Relaxed structures from a DFT study of a single Rh adatom at an A step (with a square microfacet), with Al in every second site of its edge, of Rh(111)

They can include metastable forms and reference structures, such as a clean host or a free molecule. Learned potentials proposed many of the starting structures, and made any amorphous part.

A clean slab (Al2Rh78, net moment 2.3 μB), relaxed in r2SCAN+rVV10 with the first 40 atoms held:
80
Lattice="10.7147 0 0 0 11.0444 0 0 0 24.2" pbc="T T F"
Rh 0 1.299 2
Rh 2.679 1.299 2
Rh 5.357 1.299 2
Rh 8.036 1.299 2
Rh 1.34 10.07 2.459
Rh 4.018 10.07 2.459
Rh 6.697 10.07 2.459
Rh 9.376 10.07 2.459
Rh 0 7.796 2.919
Rh 2.679 7.796 2.919
Rh 5.357 7.796 2.919
Rh 8.036 7.796 2.919
Rh 1.34 5.522 3.378
Rh 4.018 5.522 3.378
Rh 6.697 5.522 3.378
Rh 9.376 5.522 3.378
Rh 0 3.248 3.837
Rh 2.679 3.248 3.837
Rh 5.357 3.248 3.837
Rh 8.036 3.248 3.837
Rh 1.34 0.974 4.297
Rh 4.018 0.974 4.297
Rh 6.697 0.974 4.297
Rh 9.376 0.974 4.297
Rh 0 9.745 4.756
Rh 2.679 9.745 4.756
Rh 5.357 9.745 4.756
Rh 8.036 9.745 4.756
Rh 1.34 7.471 5.216
Rh 4.018 7.471 5.216
Rh 6.697 7.471 5.216
Rh 9.376 7.471 5.216
Rh 0 5.197 5.675
Rh 2.679 5.197 5.675
Rh 5.357 5.197 5.675
Rh 8.036 5.197 5.675
Rh 1.34 2.924 6.134
Rh 4.018 2.924 6.134
Rh 6.697 2.924 6.134
Rh 9.376 2.924 6.134
Rh -0.001 0.653 6.594
Rh 2.68 0.653 6.594
Rh 5.356 0.653 6.594
Rh 8.037 0.653 6.594
Rh 1.34 9.437 7.026
Rh 4.018 9.428 7.022
Rh 6.697 9.437 7.026
Rh 9.376 9.428 7.022
Rh 2.68 7.164 7.492
Rh 5.356 7.164 7.492
Rh 8.038 7.164 7.492
Rh 10.713 7.164 7.492
Rh 1.34 4.889 7.931
Rh 4.018 4.884 7.934
Rh 6.697 4.889 7.931
Rh 9.376 4.884 7.934
Rh 0.01 2.593 8.39
Rh 2.669 2.593 8.39
Rh 5.367 2.593 8.39
Rh 8.027 2.593 8.39
Rh 1.34 0.306 8.914
Rh 6.697 0.306 8.914
Rh 4.018 0.332 8.958
Rh 9.376 0.332 8.958
Rh 0.003 9.106 9.29
Rh 2.676 9.106 9.29
Rh 5.361 9.106 9.29
Rh 8.033 9.106 9.29
Rh 1.34 6.844 9.758
Rh 4.018 6.815 9.759
Rh 6.697 6.844 9.758
Rh 9.376 6.815 9.759
Rh 0.014 4.582 10.195
Rh 2.665 4.582 10.195
Rh 5.371 4.582 10.195
Rh 8.022 4.582 10.195
Rh 1.34 2.293 10.632
Rh 6.697 2.293 10.632
Al 4.018 2.391 10.562
Al 9.376 2.391 10.562

A clean slab (Al2Rh78), relaxed in PBEsol with the first 40 atoms held:
80
Lattice="10.692 0 0 0 11.0211 0 0 0 24.1489" pbc="T T F"
Rh 0 1.297 1.996
Rh 2.673 1.297 1.996
Rh 5.346 1.297 1.996
Rh 8.019 1.297 1.996
Rh 1.337 10.049 2.454
Rh 4.01 10.049 2.454
Rh 6.683 10.049 2.454
Rh 9.356 10.049 2.454
Rh 0 7.78 2.913
Rh 2.673 7.78 2.913
Rh 5.346 7.78 2.913
Rh 8.019 7.78 2.913
Rh 1.337 5.511 3.371
Rh 4.01 5.511 3.371
Rh 6.683 5.511 3.371
Rh 9.356 5.511 3.371
Rh 0 3.241 3.829
Rh 2.673 3.241 3.829
Rh 5.346 3.241 3.829
Rh 8.019 3.241 3.829
Rh 1.337 0.972 4.288
Rh 4.01 0.972 4.288
Rh 6.683 0.972 4.288
Rh 9.356 0.972 4.288
Rh 0 9.725 4.746
Rh 2.673 9.725 4.746
Rh 5.346 9.725 4.746
Rh 8.019 9.725 4.746
Rh 1.337 7.455 5.205
Rh 4.01 7.455 5.205
Rh 6.683 7.455 5.205
Rh 9.356 7.455 5.205
Rh 0 5.186 5.663
Rh 2.673 5.186 5.663
Rh 5.346 5.186 5.663
Rh 8.019 5.186 5.663
Rh 1.337 2.917 6.122
Rh 4.01 2.917 6.122
Rh 6.683 2.917 6.122
Rh 9.356 2.917 6.122
Rh 0.001 0.653 6.572
Rh 2.673 0.653 6.572
Rh 5.347 0.653 6.572
Rh 8.019 0.653 6.572
Rh 1.337 9.418 7.004
Rh 4.01 9.411 6.999
Rh 6.683 9.418 7.004
Rh 9.356 9.411 6.999
Rh -0.001 7.151 7.468
Rh 2.674 7.151 7.468
Rh 5.345 7.151 7.468
Rh 8.02 7.151 7.468
Rh 1.337 4.879 7.908
Rh 4.01 4.874 7.913
Rh 6.683 4.879 7.908
Rh 9.356 4.874 7.913
Rh 0.01 2.586 8.37
Rh 2.664 2.586 8.37
Rh 5.356 2.586 8.37
Rh 8.01 2.586 8.37
Rh 1.337 0.31 8.897
Rh 4.01 0.323 8.917
Rh 6.683 0.31 8.897
Rh 9.356 0.323 8.917
Rh 0.004 9.085 9.258
Rh 2.669 9.085 9.258
Rh 5.35 9.085 9.258
Rh 8.015 9.085 9.258
Rh 1.337 6.836 9.721
Rh 4.01 6.799 9.726
Rh 6.683 6.836 9.721
Rh 9.356 6.799 9.726
Rh 0.015 4.584 10.162
Rh 2.659 4.584 10.162
Rh 5.361 4.584 10.162
Rh 8.005 4.584 10.162
Al 4.01 2.388 10.546
Al 9.356 2.388 10.546
Rh 1.337 2.313 10.597
Rh 6.683 2.313 10.597

A clean slab (Al2Rh78), relaxed in RPBE with the first 40 atoms held:
80
Lattice="10.9002 0 0 0 11.2357 0 0 0 24.6191" pbc="T T F"
Rh 0 1.322 2.035
Rh 2.725 1.322 2.035
Rh 5.45 1.322 2.035
Rh 8.175 1.322 2.035
Rh 1.363 10.244 2.502
Rh 4.088 10.244 2.502
Rh 6.813 10.244 2.502
Rh 9.538 10.244 2.502
Rh 0 7.931 2.969
Rh 2.725 7.931 2.969
Rh 5.45 7.931 2.969
Rh 8.175 7.931 2.969
Rh 1.363 5.618 3.437
Rh 4.088 5.618 3.437
Rh 6.813 5.618 3.437
Rh 9.538 5.618 3.437
Rh 0 3.305 3.904
Rh 2.725 3.305 3.904
Rh 5.45 3.305 3.904
Rh 8.175 3.305 3.904
Rh 1.363 0.991 4.371
Rh 4.088 0.991 4.371
Rh 6.813 0.991 4.371
Rh 9.538 0.991 4.371
Rh 0 9.914 4.839
Rh 2.725 9.914 4.839
Rh 5.45 9.914 4.839
Rh 8.175 9.914 4.839
Rh 1.363 7.601 5.306
Rh 4.088 7.601 5.306
Rh 6.813 7.601 5.306
Rh 9.538 7.601 5.306
Rh 0 5.287 5.773
Rh 2.725 5.287 5.773
Rh 5.45 5.287 5.773
Rh 8.175 5.287 5.773
Rh 1.363 2.974 6.241
Rh 4.088 2.974 6.241
Rh 6.813 2.974 6.241
Rh 9.538 2.974 6.241
Rh 0 0.666 6.695
Rh 2.725 0.666 6.695
Rh 5.45 0.666 6.695
Rh 8.175 0.666 6.695
Rh 1.363 9.602 7.135
Rh 4.088 9.594 7.13
Rh 6.813 9.602 7.135
Rh 9.538 9.594 7.13
Rh -0.001 7.289 7.61
Rh 2.726 7.289 7.61
Rh 5.449 7.289 7.61
Rh 8.177 7.289 7.61
Rh 1.363 4.973 8.059
Rh 4.088 4.967 8.064
Rh 6.813 4.973 8.059
Rh 9.538 4.967 8.064
Rh 0.013 2.633 8.531
Rh 2.713 2.633 8.531
Rh 5.463 2.633 8.531
Rh 8.163 2.633 8.531
Rh 1.363 0.313 9.062
Rh 4.088 0.332 9.101
Rh 6.813 0.313 9.062
Rh 9.538 0.332 9.101
Rh 0.004 9.262 9.434
Rh 2.721 9.262 9.434
Rh 5.454 9.262 9.434
Rh 8.171 9.262 9.434
Rh 4.088 6.926 9.914
Rh 9.538 6.926 9.914
Rh 1.363 6.972 9.91
Rh 6.813 6.972 9.91
Rh 0.015 4.669 10.362
Rh 2.711 4.669 10.362
Rh 5.465 4.669 10.362
Rh 8.161 4.669 10.362
Al 4.088 2.451 10.716
Al 9.538 2.451 10.716
Rh 1.363 2.348 10.812
Rh 6.813 2.348 10.812
